Relaxed structures from a DFT study of these cases:
- an O vacancy near the interface of amorphous HfO2 on amorphous InGaZn4O7
- an O vacancy with added 2 H near the interface of amorphous HfO2 on amorphous InGaZn4O7

They can include metastable forms and reference structures, such as a clean host or a free molecule. Learned potentials proposed many of the starting structures, and made any amorphous part.

A periodic cell (Ga11H2Hf40In11O156Zn44, charge +2), relaxed in r2SCAN:
264
Lattice="11 0 0 0 11 0 0 0 26.5684" pbc="T T T"
O 4.38 8.634 0.177
O 10.969 7.126 0.547
O 2.984 6.472 0.626
O 9.722 9.495 0.83
In 1.468 2.501 0.867
O 6.776 8.95 0.891
Zn 0.172 10.776 1.032
Zn 7.348 7.087 1.098
O 6.184 5.529 1.285
Zn 5.895 1.795 1.424
O 1.324 4.474 1.488
Zn 2.85 8.349 1.466
O 1.86 9.952 1.482
O 5.164 10.978 1.531
In 7.983 10.496 1.557
O 10.849 1.552 2.008
Zn 4.421 5.955 1.951
Zn 3.319 0.03 2.188
Zn 10.165 7.904 2.183
O 7.788 1.427 2.262
O 2.603 1.823 2.497
O 5.331 3.249 2.531
Zn 5.548 9.098 2.481
O 8.876 4.095 2.662
Zn 6.896 4.331 2.677
Ga 9.286 2.333 2.763
O 8.418 7.226 2.772
O 4.243 7.765 2.853
Zn 1.442 5.132 3.261
O 3.431 5.391 3.607
O 7.04 9.925 3.565
Zn 0.961 1.789 3.737
O 0.08 6.459 3.663
In 3.708 3.183 3.752
O 10.243 9.121 3.915
O 3.951 10.521 4.038
In 9.021 5.663 4.119
Zn 5.756 0.177 4.376
Zn 8.183 8.627 4.432
O 9.924 1.827 4.501
O 1.689 3.48 4.462
O 7.06 4.825 4.61
Ga 3.624 7.031 4.55
O 2.168 8.294 4.574
Zn 10.101 10.889 4.714
Ga 0.379 7.896 4.787
O 5.001 2.008 5.024
O 1.225 0.244 5.119
Ga 2.693 9.975 5.196
Zn 6.341 3.306 5.463
O 8.251 7.141 5.671
O 5.018 7.322 5.702
O 10.006 4.89 5.873
Zn 0.998 4.603 5.955
Zn 9.512 2.997 6.106
Zn 6.499 6.083 6.08
O 8.865 10.354 6.114
O 2.292 6.014 6.312
O 5.954 10.788 6.38
O 0.055 7.885 6.596
Ga 1.129 1.268 6.688
O 7.718 2.347 6.742
Zn 5.331 8.931 6.708
Zn 4.615 1.251 6.764
Ga 7.635 0.43 6.947
O 5.316 4.434 6.873
O 3.22 9.415 6.921
O 0.388 2.906 6.965
In 9.444 6.488 7.33
O 2.807 1.059 7.433
Zn 3.66 5.214 7.437
Zn 10.128 9.494 7.368
Zn 1.948 7.59 7.57
O 0.104 0.174 7.777
O 7.612 5.417 7.957
O 6.318 8.26 8.298
In 6.542 3.545 8.397
O 5.168 1.935 8.526
Ga 2.594 10.384 8.509
O 7.636 0.17 8.76
Zn 0.581 3.814 8.757
O 10.621 5.502 8.801
O 3.499 6.813 8.816
O 9.362 8.319 8.772
O 2.552 4.068 8.89
O 1.457 8.963 8.959
Zn 3.261 2.281 9.225
Zn 4.588 8.315 9.356
Ga 0.173 0.843 9.504
In 6.681 6.382 9.534
Zn 5.729 0.45 9.615
O 4.149 10.189 9.634
In 7.672 9.26 9.799
O 1.982 0.702 9.871
O 10.593 2.519 9.855
O 5.34 4.802 10.041
In 10.863 8.863 10.345
O 7.296 2.92 10.387
In 3.278 5.442 10.41
Zn 8.259 1.191 10.524
Ga 10.183 5.848 10.528
O 10.01 10.83 10.474
O 6.054 7.956 10.776
O 8.313 6.038 10.908
O 3.965 2.061 11.104
O 6.855 10.88 11.133
O 0.416 7.037 11.21
Zn 5.516 3.248 11.368
Zn 8.295 4.132 11.47
O 8.896 8.745 11.526
In 3.281 10.959 11.563
Zn 10.612 2.531 11.809
O 10.265 4.465 11.795
O 2.23 4.603 12.041
O 3.67 6.89 12.026
O 1.527 9.807 12.035
Zn 2.051 7.963 12.162
Zn 2.622 2.679 12.428
Ga 5.151 7.93 12.387
Zn 9.263 10.459 12.379
O 9.041 1.43 12.539
Zn 8.191 7.316 12.609
O 4.662 9.676 12.67
O 0.928 1.837 12.994
Zn 0.557 5.456 13.044
Zn 6.347 10.77 13.016
O 5.072 3.996 13.149
O 3.62 0.883 13.529
O 8.017 3.984 13.474
O 6.358 7.035 13.469
H 8.834 4.494 13.63
Zn 3.393 5.118 13.58
O 6.486 1.655 13.733
O 1.407 7.197 13.792
Zn 0.934 10.767 13.766
O 9.473 6.457 13.888
Zn 6.359 5.083 14.01
O 10.081 9.864 14.029
Ga 8.308 2.073 14.159
O 7.288 9.428 14.153
Zn 10.679 8.017 14.282
O 2.85 3.228 14.458
H 0.366 4.66 14.474
Hf 4.731 2.284 14.609
Zn 3.882 10.256 14.62
Hf 0.86 2.684 14.94
O 4.373 8.407 15.132
O 1.996 9.653 15.092
O 9.825 2.663 15.237
O 3.199 5.823 15.39
Hf 6.266 7.931 15.542
O 0.968 0.862 15.559
O 7.005 5.968 15.636
Hf 2.338 7.66 15.604
Hf 8.63 9.945 15.616
O 8.091 0.926 15.833
Hf 9.098 5.92 15.841
O 4.86 0.782 16.009
O 5.074 3.8 16.025
O 0.366 7.287 16.122
O 8.613 7.869 16.106
O 8.217 4.153 16.509
O 10.367 9.716 16.634
O 1.544 3.445 16.744
O 6.766 9.589 16.696
Hf 3.254 4.548 16.955
Hf 1.276 10.496 17.018
O 5.324 6.921 17.206
Hf 8.862 2.301 17.305
Hf 6.441 4.921 17.446
O 2.534 8.783 17.421
Hf 5.953 0.203 17.55
O 9.802 6.029 17.75
Hf 10.418 7.963 17.82
O 10.419 0.993 18.02
O 2.185 0.906 18.062
O 2.798 6.181 18.121
O 10.158 3.445 18.426
O 4.754 4.34 18.426
O 7.78 0.725 18.509
Hf 0.96 2.386 18.501
Hf 4.068 7.846 18.472
O 4.8 9.938 18.619
O 7.516 3.341 18.654
O 7.404 6.044 18.832
O 8.771 8.811 18.78
O 0.322 9.63 18.849
O 5.25 1.587 19.134
O 2.301 3.847 19.166
Hf 9.021 4.906 19.364
O 0.56 7.205 19.45
Hf 9.526 10.681 19.508
O 5.61 7.667 19.851
Hf 4.171 3.284 20.052
Hf 1.799 5.676 20.07
Hf 7.658 7.864 20.207
Hf 4.415 10.996 20.346
Hf 7.202 2.077 20.413
O 2.987 7.619 20.375
O 2.483 10.379 20.434
O 0.797 2.046 20.503
Hf 1.168 8.859 20.539
O 9.101 1.352 20.639
O 10.87 4.764 20.652
O 8.979 6.531 20.814
O 5.855 3.521 21.044
O 8.457 3.829 21.047
O 6.293 0.372 21.149
O 3.462 1.649 21.132
O 3.538 5.019 21.107
O 8.511 9.616 21.128
O 10.948 10.473 21.123
Hf 10.228 2.807 21.552
Hf 4.759 7.529 21.706
Hf 1.692 0.723 21.828
O 4.655 9.59 21.857
O 10.911 8.053 22.114
O 6.756 8.157 22.14
O 1.416 6.065 22.199
Hf 10.182 5.96 22.395
O 5.766 5.976 22.603
O 7.431 2.268 22.701
Hf 9.833 9.879 22.828
Hf 6.47 10.182 22.785
O 10.927 1.309 22.88
Hf 6.715 4.155 22.852
O 1.776 9.697 22.884
O 1.824 3.392 23.002
Hf 3.08 4.815 23.115
O 10.337 4.01 23.193
O 8.298 5.602 23.328
O 3.523 7.274 23.299
Hf 1.481 7.722 23.533
O 8.256 10.905 23.539
O 4.693 3.584 23.615
O 2.397 1.042 23.75
O 8.807 8.336 23.808
Hf 7.105 7.138 24.078
O 5.673 0.548 24.167
Hf 0.604 2.53 24.481
O 10.915 6.713 24.473
O 5.912 8.862 24.489
O 10.878 9.62 24.642
Hf 7.721 1.564 24.663
Hf 4.095 1.979 24.815
O 2.425 5.757 24.827
O 7.314 3.711 24.883
Zn 9.225 4.18 24.927
O 9.554 2.105 24.999
Hf 1.895 10.477 24.972
O 5.601 6.145 25.225
O 2.206 8.475 25.277
Hf 3.935 7.216 25.457
O 2.465 2.922 25.638
Hf 9.846 8.116 25.648
O 3.67 0.097 25.765
O 0.027 4.095 25.763
O 8.194 6.997 25.884
O 0.829 0.891 26.007
Hf 5.524 10.191 26.087
Zn 5.993 4.442 26.194
O 7.272 0.343 26.264
O 5.322 2.575 26.258
Hf 1.128 5.652 26.438

A periodic cell (Ga11H2Hf40In11O156Zn44, charge +2), relaxed in r2SCAN:
264
Lattice="11 0 0 0 11 0 0 0 26.5684" pbc="T T T"
O 4.374 8.556 0.196
O 10.935 7.067 0.526
O 2.942 6.427 0.678
O 9.713 9.454 0.817
In 1.422 2.454 0.852
O 6.748 8.933 0.95
Zn 7.33 7.071 1.119
Zn 0.167 10.723 1.053
O 6.165 5.51 1.295
Zn 5.864 1.772 1.459
O 1.257 4.42 1.494
Zn 2.847 8.308 1.508
O 1.859 9.912 1.51
O 5.144 10.954 1.531
In 7.991 10.474 1.563
O 10.826 1.514 2.017
Zn 4.421 5.96 1.994
Zn 3.301 0.02 2.195
O 7.784 1.418 2.231
Zn 10.153 7.878 2.165
O 2.588 1.819 2.49
O 5.348 3.237 2.57
Zn 5.537 9.094 2.559
O 8.869 4.095 2.684
Zn 6.896 4.337 2.701
Ga 9.271 2.33 2.761
O 8.409 7.233 2.78
O 4.239 7.75 2.905
Zn 1.435 5.134 3.241
O 3.416 5.384 3.626
O 0.086 6.481 3.643
O 7.037 9.953 3.584
Zn 0.951 1.812 3.729
In 3.694 3.184 3.748
O 10.246 9.147 3.886
O 3.964 10.543 4.04
In 9.015 5.689 4.128
Zn 5.759 0.215 4.39
O 9.925 1.853 4.503
O 1.682 3.49 4.468
Zn 8.203 8.684 4.469
O 7.054 4.87 4.621
Ga 3.591 7.008 4.624
O 2.169 8.323 4.572
Zn 10.132 10.913 4.692
Ga 0.38 7.927 4.761
O 5.001 2.042 5.032
O 1.234 0.276 5.124
Ga 2.697 10 5.19
Zn 6.33 3.356 5.484
O 8.254 7.18 5.678
O 5.014 7.355 5.74
Zn 1.024 4.656 5.947
O 10.027 4.945 5.875
Zn 9.531 3.052 6.096
Zn 6.505 6.128 6.101
O 8.872 10.364 6.065
O 2.349 6.071 6.283
O 5.965 10.832 6.395
O 0.074 7.921 6.573
Ga 1.134 1.329 6.678
O 7.735 2.408 6.716
Zn 5.33 8.971 6.732
Zn 4.62 1.301 6.765
Ga 7.673 0.489 6.888
O 5.329 4.487 6.898
O 3.228 9.46 6.917
O 0.408 2.972 6.969
In 9.449 6.55 7.335
Zn 10.166 9.548 7.346
O 2.809 1.114 7.434
Zn 3.682 5.279 7.482
Zn 1.954 7.657 7.561
O 0.065 0.266 7.756
O 7.607 5.503 7.987
In 6.571 3.626 8.43
O 6.31 8.326 8.35
O 5.177 2.024 8.509
Ga 2.595 10.44 8.493
O 7.715 0.256 8.692
O 9.38 8.38 8.729
Zn 0.576 3.868 8.768
O 10.621 5.556 8.797
O 2.549 4.143 8.9
O 3.468 6.893 8.86
O 1.418 9.053 8.912
Zn 3.264 2.353 9.209
Zn 4.595 8.371 9.421
Zn 5.748 0.49 9.483
Ga 0.153 0.901 9.495
In 6.688 6.439 9.599
O 4.147 10.258 9.608
In 7.707 9.339 9.742
O 1.968 0.762 9.86
O 10.623 2.58 9.893
O 5.307 4.879 10.049
In 10.867 8.942 10.349
O 7.338 3.065 10.448
In 3.252 5.507 10.443
Zn 8.285 1.312 10.46
Ga 10.185 5.892 10.526
O 10.003 10.915 10.502
O 8.322 6.079 10.941
O 6.037 8.001 10.854
O 6.852 10.976 10.98
O 3.939 2.151 11.091
O 0.443 7.093 11.172
Zn 5.528 3.316 11.371
O 8.935 8.781 11.437
In 3.249 0.04 11.519
Zn 8.321 4.235 11.718
O 10.313 4.513 11.786
Zn 10.628 2.578 11.86
O 1.542 9.806 11.983
O 2.178 4.697 12.084
O 3.678 6.941 12.142
Zn 1.993 7.948 12.2
Zn 2.596 2.788 12.392
Zn 9.098 10.49 12.411
O 9.011 1.558 12.508
Ga 5.151 8.026 12.485
Zn 8.19 7.412 12.563
O 4.593 9.778 12.633
Zn 6.183 10.925 12.773
O 0.937 1.855 13.105
O 5.026 4.13 13.122
Zn 0.418 5.556 13.065
O 3.54 1.018 13.513
O 6.293 1.753 13.501
Zn 3.399 5.336 13.562
O 6.403 7.16 13.577
O 7.514 9.851 13.633
Zn 0.94 10.854 13.611
O 8.055 4.083 13.675
O 9.548 6.596 13.756
Ga 8.026 2.225 13.938
O 1.361 7.188 13.884
Zn 6.344 5.117 14.038
O 10.188 9.995 14.028
Zn 10.633 8.126 14.287
O 2.88 3.401 14.425
Hf 4.689 2.394 14.564
O 10.851 4.323 14.745
Zn 3.969 10.451 14.675
Hf 1.054 2.792 15.022
O 4.431 8.533 15.014
O 2.038 10.032 15.108
Hf 9.133 5.33 15.341
O 3.285 6.001 15.436
Hf 8.474 10.155 15.351
O 8.334 1.241 15.53
Hf 2.497 7.918 15.524
O 7.093 5.846 15.706
Hf 6.303 7.822 15.662
O 8.479 8.079 15.827
O 0.346 1.199 15.899
O 4.844 0.904 15.985
O 5.15 3.861 15.978
O 0.481 8.223 16.149
O 8.29 3.753 16.318
H 1.022 5.542 16.387
O 6.636 9.769 16.352
O 1.951 3.272 16.835
O 9.804 10.078 16.842
Hf 3.423 4.632 16.941
Hf 0.91 10.447 16.89
H 1.145 5.887 17.034
O 9.725 5.993 17.163
O 5.354 6.959 17.203
Hf 8.871 2.099 17.395
Hf 9.91 7.996 17.393
O 2.698 8.655 17.394
Hf 6.64 4.646 17.463
Hf 5.819 0.182 17.581
O 2.026 0.629 18.002
O 10.305 3.474 18.137
O 2.935 6.026 18.346
O 7.718 0.475 18.4
O 10.362 0.965 18.35
O 7.297 2.921 18.385
O 4.858 4.237 18.441
Hf 1.006 2.248 18.502
Hf 4.062 7.729 18.528
O 8.501 8.594 18.749
O 0.129 9.32 18.663
O 4.862 9.824 18.674
O 7.652 5.78 18.809
O 5.161 1.484 19.149
Hf 9.566 5.097 19.247
O 2.294 3.683 19.363
O 0.321 6.767 19.362
Hf 9.386 10.47 19.425
O 5.607 7.407 19.895
Hf 4.18 3.209 20.088
Hf 1.82 5.533 20.165
Hf 7.204 1.998 20.343
Hf 7.639 7.638 20.299
Hf 1.044 8.669 20.323
O 8.661 3.612 20.415
O 2.863 7.525 20.433
O 2.418 10.2 20.405
Hf 4.352 10.879 20.381
O 0.692 1.918 20.518
O 8.967 1.05 20.673
O 10.957 4.593 20.755
O 9.003 6.366 20.951
O 10.939 10.297 21.004
O 3.398 1.535 21.117
O 5.898 3.39 21.11
O 8.534 9.378 21.096
O 6.224 0.355 21.212
O 3.622 4.974 21.196
Hf 10.061 2.631 21.524
Hf 4.73 7.358 21.727
Hf 1.614 0.577 21.794
O 4.624 9.45 21.832
O 10.983 7.952 22.038
O 6.703 8.071 22.181
O 1.431 5.934 22.287
Hf 10.213 5.826 22.509
O 7.801 2.425 22.594
O 5.84 5.877 22.613
Hf 9.84 9.79 22.745
Hf 6.387 10.101 22.802
O 10.857 1.085 22.882
O 1.774 9.663 22.95
O 1.789 3.288 22.989
Hf 6.583 4.03 22.99
O 10.3 3.846 23.165
Hf 3.014 4.701 23.176
O 3.54 7.183 23.35
O 8.217 10.8 23.443
O 8.295 5.426 23.476
Hf 1.513 7.688 23.487
O 4.658 3.474 23.643
O 8.85 8.193 23.74
O 2.332 0.981 23.754
O 5.69 0.556 24.133
Hf 7.115 7.065 24.086
Hf 0.577 2.408 24.444
O 10.943 6.647 24.455
O 5.94 8.82 24.527
Hf 7.779 1.424 24.626
O 10.838 9.56 24.613
Hf 4.042 1.877 24.86
Zn 9.171 4.053 24.904
O 2.453 5.636 24.897
O 9.566 1.993 25.037
O 7.218 3.488 24.95
Hf 1.857 10.394 24.971
O 5.589 6.047 25.219
O 2.179 8.382 25.281
Hf 3.91 7.118 25.504
O 2.404 2.849 25.616
Hf 9.851 8.066 25.623
O 10.997 4.023 25.727
O 3.671 10.993 25.731
O 8.158 7.026 25.903
O 0.814 0.81 26.026
Hf 5.522 10.112 26.132
O 7.289 0.272 26.235
Zn 5.926 4.353 26.253
O 5.153 2.539 26.351
Hf 1.086 5.579 26.434

A periodic cell (Ga11H2Hf40In11O156Zn44, charge +2), relaxed in r2SCAN:
264
Lattice="11 0 0 0 11 0 0 0 26.5684" pbc="T T T"
O 4.376 8.576 0.083
O 2.926 6.435 0.64
O 10.916 7.102 0.557
In 1.468 2.517 0.843
O 6.731 8.946 0.932
O 9.687 9.478 0.903
Zn 7.312 7.095 1.131
Zn 0.094 10.798 1.067
O 1.871 9.979 1.242
O 6.149 5.535 1.315
Zn 2.849 8.355 1.412
Zn 5.861 1.778 1.466
O 1.242 4.469 1.474
O 5.154 10.957 1.509
In 7.947 10.491 1.599
O 10.839 1.567 2.029
Zn 4.398 5.995 1.975
Zn 3.296 0.042 2.109
Zn 10.137 7.907 2.201
O 7.778 1.437 2.275
O 2.604 1.838 2.466
Zn 5.5 9.13 2.53
O 5.37 3.239 2.593
O 8.876 4.12 2.672
Zn 6.902 4.356 2.702
Ga 9.271 2.355 2.768
O 8.392 7.244 2.799
O 4.18 7.795 2.852
Zn 1.442 5.167 3.223
O 3.424 5.404 3.602
O 7.008 9.948 3.595
Zn 0.957 1.827 3.721
O 0.087 6.506 3.665
In 3.708 3.193 3.751
O 10.23 9.169 3.927
O 3.935 10.574 3.983
In 9.025 5.694 4.13
Zn 5.733 0.2 4.419
O 1.691 3.508 4.438
O 9.921 1.878 4.513
Zn 8.172 8.672 4.453
O 7.074 4.87 4.626
Ga 3.569 7.035 4.604
O 2.155 8.365 4.563
Zn 10.101 10.943 4.713
Ga 0.376 7.952 4.79
O 5.006 2.045 5.049
O 1.235 0.298 5.109
Ga 2.707 10.035 5.177
Zn 6.347 3.351 5.476
O 8.256 7.194 5.689
O 5.013 7.381 5.706
Zn 1.024 4.671 5.909
O 10.03 4.951 5.878
Zn 9.537 3.054 6.11
Zn 6.501 6.145 6.07
O 8.864 10.415 6.111
O 2.347 6.094 6.201
O 5.956 10.814 6.418
O 0.082 7.957 6.609
Ga 1.164 1.339 6.667
Zn 4.664 1.314 6.799
O 7.74 2.416 6.751
Zn 5.276 8.942 6.836
Ga 7.638 0.496 6.946
O 5.359 4.5 6.882
O 3.232 9.484 6.904
O 0.435 2.985 6.952
In 9.462 6.561 7.332
O 2.842 1.125 7.41
Zn 3.711 5.327 7.385
Zn 10.148 9.591 7.352
Zn 1.995 7.696 7.541
O 0.107 0.292 7.77
O 7.635 5.529 7.99
In 6.6 3.655 8.426
O 5.223 2.036 8.54
O 6.206 8.344 8.486
Ga 2.655 10.479 8.505
Zn 0.649 3.908 8.719
O 3.508 6.882 8.704
O 9.342 8.424 8.749
O 7.66 0.266 8.76
O 10.689 5.589 8.765
O 2.607 4.154 8.883
O 1.499 9.08 8.942
Zn 3.322 2.378 9.226
Ga 0.245 0.995 9.486
Zn 5.765 0.545 9.635
In 6.74 6.5 9.594
O 4.195 10.272 9.644
Zn 4.511 8.329 9.661
O 2.049 0.832 9.847
In 7.678 9.383 9.833
O 10.677 2.669 9.895
O 5.412 4.906 10.076
In 3.37 5.552 10.344
In 10.863 8.979 10.255
O 7.402 3.075 10.433
O 10.063 10.979 10.419
Zn 8.318 1.331 10.491
Ga 10.295 5.928 10.499
O 8.443 6.079 10.897
O 6.379 8.015 11.043
O 6.939 0.029 11.145
O 4.069 2.14 11.092
O 0.488 7.181 11.107
Zn 5.608 3.335 11.397
O 3.79 7.409 11.464
O 9.012 8.909 11.524
In 3.359 0.064 11.552
Zn 8.394 4.239 11.647
Zn 10.687 2.676 11.85
O 10.473 4.663 11.878
Zn 2.068 8.116 11.983
O 1.578 9.973 11.992
O 2.58 4.746 12.109
Zn 9.47 10.641 12.302
Zn 2.758 2.728 12.439
Zn 8.026 7.493 12.361
O 9.135 1.559 12.545
Ga 5.155 8.044 12.607
O 4.779 9.848 12.623
O 1.03 1.936 12.98
Zn 0.98 5.423 13.01
Zn 6.448 10.862 13.015
H 9.772 5.957 13.09
O 5.16 3.98 13.222
O 3.666 0.955 13.549
O 6.466 6.998 13.48
O 8.147 4.082 13.557
O 1.575 7.251 13.632
Zn 1.122 10.889 13.722
O 6.537 1.689 13.789
O 9.46 6.544 13.812
Zn 3.574 4.985 13.86
O 10.242 9.829 13.914
Zn 6.497 5.074 13.972
Ga 8.332 2.248 14.125
Zn 10.831 7.964 14.213
O 2.923 3.21 14.444
O 7.136 9.552 14.356
H 0.559 4.834 14.484
O 4.489 8.19 14.649
Zn 4.091 10.261 14.59
Hf 4.805 2.253 14.692
Hf 1.004 2.689 14.992
O 2.183 9.786 15.009
O 10.033 3.105 15.08
Hf 8.855 10.049 15.35
Hf 9.19 4.966 15.386
Hf 2.567 7.738 15.409
O 3.096 5.79 15.529
O 0.834 0.855 15.584
O 8.484 1.018 15.616
O 7.269 5.806 15.64
Hf 6.501 7.775 15.565
O 4.92 0.664 16.022
O 0.599 7.679 16.045
O 4.999 3.757 16.117
O 8.474 8.163 16.114
O 7.945 3.609 16.293
O 10.295 9.796 16.684
O 1.682 3.372 16.805
Hf 1.307 10.312 16.936
O 5.369 6.569 17.022
O 5.856 9.09 17.019
O 9.752 5.813 17.09
Hf 3.31 4.609 17.179
O 2.848 8.749 17.214
Hf 8.738 2.056 17.437
Hf 6.538 4.708 17.437
Hf 10.195 7.815 17.492
Hf 5.726 0.011 17.717
O 2.085 0.739 18.041
O 7.696 0.278 18.2
O 10.354 0.889 18.176
O 10.137 3.398 18.242
Hf 4.414 7.875 18.213
O 2.966 6.232 18.381
Hf 0.916 2.273 18.502
O 7.268 2.932 18.512
O 4.843 4.273 18.55
O 0.424 9.259 18.692
O 7.645 5.864 18.772
O 8.791 8.603 18.857
O 4.642 9.882 18.986
O 2.295 3.808 19.19
Hf 9.51 5.106 19.245
O 0.153 6.638 19.16
O 5.16 1.474 19.251
Hf 9.433 10.512 19.456
O 5.581 7.436 19.84
Hf 4.129 3.259 20.133
Hf 1.768 5.653 20.116
Hf 7.648 7.67 20.248
O 8.943 1.207 20.49
O 0.651 1.988 20.496
Hf 7.141 2.124 20.45
Hf 1.128 8.867 20.493
O 8.574 3.765 20.577
O 2.396 10.387 20.637
Hf 4.367 10.989 20.611
O 2.696 7.547 20.673
O 10.931 4.629 20.759
O 8.975 6.429 20.956
O 10.821 10.381 21.017
O 3.374 1.684 21.243
O 5.816 3.494 21.167
O 3.477 4.93 21.235
O 8.319 9.545 21.165
O 6.247 0.455 21.335
Hf 10.022 2.739 21.53
Hf 4.687 7.383 21.707
Hf 1.577 0.795 21.917
O 4.716 9.454 21.909
O 10.949 7.953 22.032
O 6.725 7.968 22.135
O 1.354 5.879 22.339
Hf 10.152 5.874 22.518
O 7.742 2.472 22.622
O 5.725 5.893 22.646
Hf 6.65 9.994 22.676
O 10.764 1.142 22.913
O 1.642 3.096 22.877
Hf 9.943 9.842 22.873
Hf 6.505 4.087 23.034
O 1.484 9.705 23.006
O 10.243 3.903 23.2
Hf 2.833 4.555 23.168
O 3.553 7.325 23.379
O 8.242 5.465 23.482
Hf 1.518 7.662 23.47
O 8.306 10.879 23.503
O 4.569 3.482 23.65
O 2.334 0.924 23.844
O 8.843 8.257 23.753
Hf 7.097 7.086 24.113
O 5.71 0.602 24.196
Hf 0.456 2.426 24.518
O 10.912 6.712 24.474
O 6.093 8.899 24.477
Hf 7.71 1.453 24.644
O 2.393 5.666 24.821
O 10.726 9.713 24.801
Hf 4.051 1.858 24.871
Zn 9.099 4.111 24.93
O 7.154 3.53 24.982
O 9.497 2.066 25.113
Hf 1.817 10.394 25.111
O 5.588 6.078 25.24
O 2.09 8.364 25.291
O 2.357 2.934 25.531
Hf 3.883 7.101 25.466
O 10.944 4.095 25.728
Hf 9.825 8.104 25.669
O 3.668 0.014 25.78
O 8.154 7.03 25.918
O 0.781 0.902 26.068
Hf 5.55 10.148 26.061
O 7.288 0.32 26.282
Zn 5.885 4.372 26.293
O 5.077 2.58 26.398
Hf 1.055 5.633 26.41
